Relaxed structures: P63/mmc Dy(10-10) on Pnma GeSe(100)

5 cells of Dy(10-10) on 6 of GeSe(100), with [2-423] along [001]; the film is strained by +4.9% and −1.7% in the plane and −1.1% along its normal. The learned potential PET-MAD placed the film on the substrate, for up to three pairs of terminations. DFT then relaxed up to 6 Å on each side of the interface, with the rest of the substrate held and the rest of the film rigid, and the same atoms of each slab alone.

The interface (Dy40Ge60Se60), relaxed in r2SCAN+rVV10:
160
Lattice="0 9.1422 0 -11.3563 -4.5711 0 0 0 50.4" pbc="T T F"
Ge -8.523 -1.752 6.628
Ge -4.737 -1.752 6.628
Ge -8.523 2.819 6.628
Ge -4.737 2.819 6.628
Ge -0.952 2.819 6.628
Ge -0.952 7.391 6.628
Se -10.413 -0.035 6.84
Se -6.628 -0.035 6.84
Se -2.842 -0.035 6.84
Se -10.413 4.536 6.84
Se -6.628 4.536 6.84
Se -2.842 4.536 6.84
Se -8.519 -2.309 9.101
Se -8.519 2.262 9.101
Se -4.734 2.262 9.101
Se -0.948 2.262 9.101
Se -4.734 6.833 9.101
Se -0.948 6.833 9.101
Ge -10.412 -4.019 9.317
Ge -10.412 0.552 9.317
Ge -6.627 0.552 9.317
Ge -2.841 0.552 9.317
Ge -6.627 5.123 9.317
Ge -2.841 5.123 9.317
Ge -8.517 -0.531 12.144
Ge -4.732 -0.531 12.144
Ge -8.517 4.04 12.144
Ge -4.732 4.04 12.144
Ge -0.946 4.04 12.144
Ge -0.946 8.611 12.144
Se -10.41 -2.234 12.412
Se -6.625 -2.234 12.412
Se -10.41 2.337 12.412
Se -6.625 2.337 12.412
Se -2.839 2.337 12.412
Se -2.839 6.908 12.412
Se -8.517 0.052 14.64
Se -4.732 0.052 14.64
Se -0.946 0.052 14.64
Se -8.517 4.623 14.64
Se -4.732 4.623 14.64
Se -0.946 4.623 14.64
Ge -10.41 -2.817 14.908
Ge -10.41 1.754 14.908
Ge -6.625 1.754 14.908
Ge -2.839 1.754 14.908
Ge -6.625 6.325 14.908
Ge -2.839 6.325 14.908
Ge -8.517 -1.754 17.596
Ge -4.732 -1.754 17.596
Ge -8.517 2.817 17.596
Ge -4.732 2.817 17.596
Ge -0.946 2.817 17.596
Ge -0.946 7.388 17.596
Se -10.41 -0.052 17.864
Se -6.625 -0.052 17.864
Se -2.839 -0.052 17.864
Se -10.41 4.52 17.864
Se -6.625 4.52 17.864
Se -2.839 4.519 17.864
Se -8.517 -2.337 20.093
Se -8.517 2.234 20.093
Se -4.732 2.234 20.093
Se -0.946 2.234 20.093
Se -4.732 6.805 20.093
Se -0.946 6.805 20.093
Ge -10.41 -4.04 20.36
Ge -10.41 0.531 20.36
Ge -6.625 0.531 20.36
Ge -2.839 0.531 20.36
Ge -6.625 5.103 20.36
Ge -2.839 5.103 20.36
Ge -8.517 -0.531 23.049
Ge -4.732 -0.531 23.049
Ge -8.517 4.04 23.049
Ge -4.732 4.04 23.049
Ge -0.946 4.04 23.049
Ge -0.946 8.611 23.049
Se -10.41 -2.234 23.316
Se -6.625 -2.234 23.316
Se -10.41 2.337 23.316
Se -6.625 2.337 23.316
Se -2.839 2.337 23.316
Se -2.839 6.908 23.316
Se -8.517 0.052 25.545
Se -4.732 0.052 25.545
Se -0.946 0.052 25.545
Se -8.517 4.623 25.545
Se -4.732 4.623 25.545
Se -0.946 4.623 25.545
Ge -10.41 -2.817 25.813
Ge -10.41 1.754 25.813
Ge -6.625 1.754 25.813
Ge -2.839 1.754 25.813
Ge -6.625 6.325 25.813
Ge -2.839 6.325 25.813
Ge -1.017 7.722 27.91
Ge -4.855 3.206 28.014
Ge -1.177 3.163 27.956
Ge -8.479 3.049 28.596
Ge -8.593 -1.762 28.741
Ge -4.612 -1.562 28.689
Se -2.74 0.101 28.694
Se -6.744 -0.052 28.815
Se -10.462 4.6 28.802
Se -2.937 4.606 28.759
Se -6.679 4.761 28.758
Se -10.524 -0.034 28.987
Se -4.701 2.027 30.492
Ge -6.637 0.709 31.259
Se -4.541 -1.657 31.356
Se -8.455 2.486 31.376
Ge -10.708 4.678 31.418
Se -8.576 -1.914 31.501
Ge -10.538 -0.263 31.48
Se -1.584 6.02 31.517
Se -0.728 2.216 31.751
Ge -5.828 5.451 31.773
Ge -1.573 8.436 31.932
Ge -4.655 3.52 32.409
Dy -3.832 0.889 32.97
Dy -8.31 4.823 33.022
Dy -10.749 2.124 33.216
Dy -6.493 -1.394 33.369
Dy -1.877 3.925 33.531
Dy -2.968 6.986 34.061
Dy -7.192 1.752 34.24
Dy -9.762 -1.126 34.256
Dy -0.585 0.636 34.454
Dy -5.312 4.548 34.845
Dy -5.005 -0.236 36.278
Dy -9.489 3.519 36.274
Dy -0.528 5.35 36.332
Dy -7.543 -2.785 36.447
Dy -2.841 2.456 36.441
Dy -8.49 0.327 37.259
Dy -10.831 -2.421 37.394
Dy -1.61 8.453 37.403
Dy -6.241 2.971 37.526
Dy -3.886 5.749 37.457
Dy -6.216 -1.549 39.482
Dy -3.945 1.193 39.482
Dy -10.758 2.108 39.482
Dy -1.673 3.936 39.482
Dy -8.487 4.85 39.482
Dy -9.624 -1.095 40.562
Dy -0.539 0.734 40.562
Dy -7.353 1.648 40.562
Dy -5.082 4.39 40.562
Dy -2.81 7.133 40.562
Dy -7.355 -2.929 42.54
Dy -5.083 -0.186 42.54
Dy -2.812 2.556 42.54
Dy -9.626 3.47 42.54
Dy -0.541 5.299 42.54
Dy -10.762 -2.469 43.614
Dy -1.677 -0.641 43.614
Dy -8.49 0.273 43.614
Dy -6.219 3.016 43.614
Dy -3.948 5.759 43.614

The strained slab of P63/mmc Dy(10-10) alone (Dy40), relaxed in r2SCAN+rVV10:
40
Lattice="0 9.1422 0 -11.3563 -4.5711 0 0 0 24" pbc="T T F"
Dy -6.232 -1.594 6.935
Dy -3.961 1.149 6.935
Dy -10.774 2.063 6.935
Dy -1.689 3.892 6.935
Dy -8.503 4.806 6.935
Dy -9.639 -1.138 8.014
Dy -0.554 0.691 8.014
Dy -7.368 1.605 8.014
Dy -5.097 4.348 8.014
Dy -2.826 7.09 8.014
Dy -7.368 -2.965 9.89
Dy -5.096 -0.222 9.89
Dy -2.825 2.521 9.89
Dy -9.639 3.435 9.89
Dy -0.554 5.263 9.89
Dy -10.776 -2.508 10.989
Dy -1.691 -0.68 10.989
Dy -8.504 0.234 10.989
Dy -6.233 2.977 10.989
Dy -3.962 5.72 10.989
Dy -6.233 -1.591 13.065
Dy -3.962 1.151 13.065
Dy -10.775 2.065 13.065
Dy -1.69 3.894 13.065
Dy -8.504 4.808 13.065
Dy -9.641 -1.137 14.145
Dy -0.556 0.691 14.145
Dy -7.37 1.606 14.145
Dy -5.098 4.348 14.145
Dy -2.827 7.091 14.145
Dy -5.1 -0.229 16.124
Dy -2.829 2.514 16.124
Dy -9.643 3.428 16.124
Dy -0.558 5.257 16.124
Dy -7.372 6.171 16.124
Dy -10.778 -2.511 17.197
Dy -8.507 0.231 17.197
Dy -6.236 2.974 17.197
Dy -3.965 5.717 17.197
Dy -1.693 8.459 17.197
